Relaxed structures from a DFT study of gaseous GeCl2(NEtMe); name: dichloro(ethylmethylamido)germanium

They can include metastable forms and fragments. An ion may have rearranged or come apart. Learned potentials proposed many of the starting structures.

The neutral form of GeCl2(NEtMe) (3 C, 2 Cl, 1 Ge, 8 H and 1 N atoms, doublet), relaxed in ωB97X-D3(BJ):
15
pbc="F F F"
Ge -1.63 0.829 1.377
Cl -2.643 2.486 0.411
Cl -0.236 1.663 2.817
C 1.861 -0.269 -0.12
C 0.551 -0.77 0.484
N -0.584 0.063 0.089
C -1.124 -0.203 -1.234
H 2.698 -0.911 0.196
H 1.83 -0.274 -1.22
H 2.064 0.76 0.215
H 0.636 -0.76 1.581
H 0.364 -1.819 0.187
H -0.361 0.01 -2.001
H -1.441 -1.256 -1.348
H -1.984 0.451 -1.434

The cation of GeCl2(NEtMe) (3 C, 2 Cl, 1 Ge, 8 H and 1 N atoms, charge +1, singlet), relaxed in ωB97X-D3(BJ):
15
pbc="F F F"
Ge -1.246 1.239 1.139
Cl -2.847 2.396 0.575
Cl -0.45 1.549 3.008
C 1.871 -0.296 -0.148
C 0.58 -0.781 0.496
N -0.599 0.025 0.094
C -1.136 -0.207 -1.257
H 2.705 -0.937 0.174
H 1.825 -0.337 -1.246
H 2.101 0.738 0.156
H 0.66 -0.757 1.593
H 0.354 -1.823 0.217
H -0.366 0.012 -2.01
H -1.447 -1.258 -1.345
H -2.005 0.437 -1.447

The anion of GeCl2(NEtMe) (3 C, 2 Cl, 1 Ge, 8 H and 1 N atoms, charge -1, singlet), relaxed in ωB97X-D3(BJ):
15
pbc="F F F"
Ge -1.154 0.964 1.656
Cl -3.234 1.598 0.88
Cl -0.035 2.875 0.837
C 1.763 -0.517 0.124
C 0.379 -1.082 0.48
N -0.746 -0.206 0.23
C -0.933 0.146 -1.159
H 2.56 -1.227 0.405
H 1.853 -0.321 -0.957
H 1.934 0.437 0.647
H 0.374 -1.342 1.555
H 0.232 -2.04 -0.067
H -0.136 0.803 -1.563
H -0.972 -0.768 -1.79
H -1.886 0.681 -1.276

The neutral form of GeCl(NEtMe) (3 C, 1 Cl, 1 Ge, 8 H and 1 N atoms, singlet), relaxed in ωB97X-D3(BJ):
14
pbc="F F F"
Ge 0.303 1.482 -1.956
Cl 2.36 1.882 -1.256
C 0.972 -1.123 0.739
C 0.359 0.276 0.744
N -0.327 0.6 -0.503
C -1.686 0.083 -0.595
H 1.74 -1.196 -0.046
H 0.213 -1.9 0.554
H 1.449 -1.341 1.708
H 1.149 1.021 0.914
H -0.364 0.376 1.574
H -2.327 0.509 0.196
H -2.128 0.346 -1.57
H -1.713 -1.017 -0.502

The cation of GeCl(NEtMe) (3 C, 1 Cl, 1 Ge, 8 H and 1 N atoms, charge +1, doublet), relaxed in ωB97X-D3(BJ):
14
pbc="F F F"
Ge -0.535 1.536 -1.974
Cl 1.423 2.31 -1.709
C 1.358 -0.974 0.074
C 0.554 0.207 0.654
N -0.573 0.493 -0.203
C -1.836 -0.096 0.153
H 1.76 -0.733 -0.921
H 0.742 -1.882 0.008
H 2.204 -1.176 0.746
H 1.194 1.102 0.691
H 0.191 -0.03 1.666
H -2.187 0.356 1.101
H -2.59 0.063 -0.631
H -1.707 -1.177 0.345

The anion of GeCl(NEtMe) (3 C, 1 Cl, 1 Ge, 8 H and 1 N atoms, charge -1, doublet), relaxed in ωB97X-D3(BJ):
14
pbc="F F F"
Ge 0.787 1.951 -1.326
Cl -1.481 2.591 -0.81
C -0.254 -0.035 1.566
C 0.926 -0.215 0.6
N 0.671 0.13 -0.784
C -0.305 -0.72 -1.426
H -1.097 -0.696 1.304
H -0.623 1.001 1.525
H 0.049 -0.271 2.602
H 1.279 -1.27 0.659
H 1.763 0.413 0.952
H -1.339 -0.594 -1.04
H -0.341 -0.49 -2.504
H -0.034 -1.794 -1.317
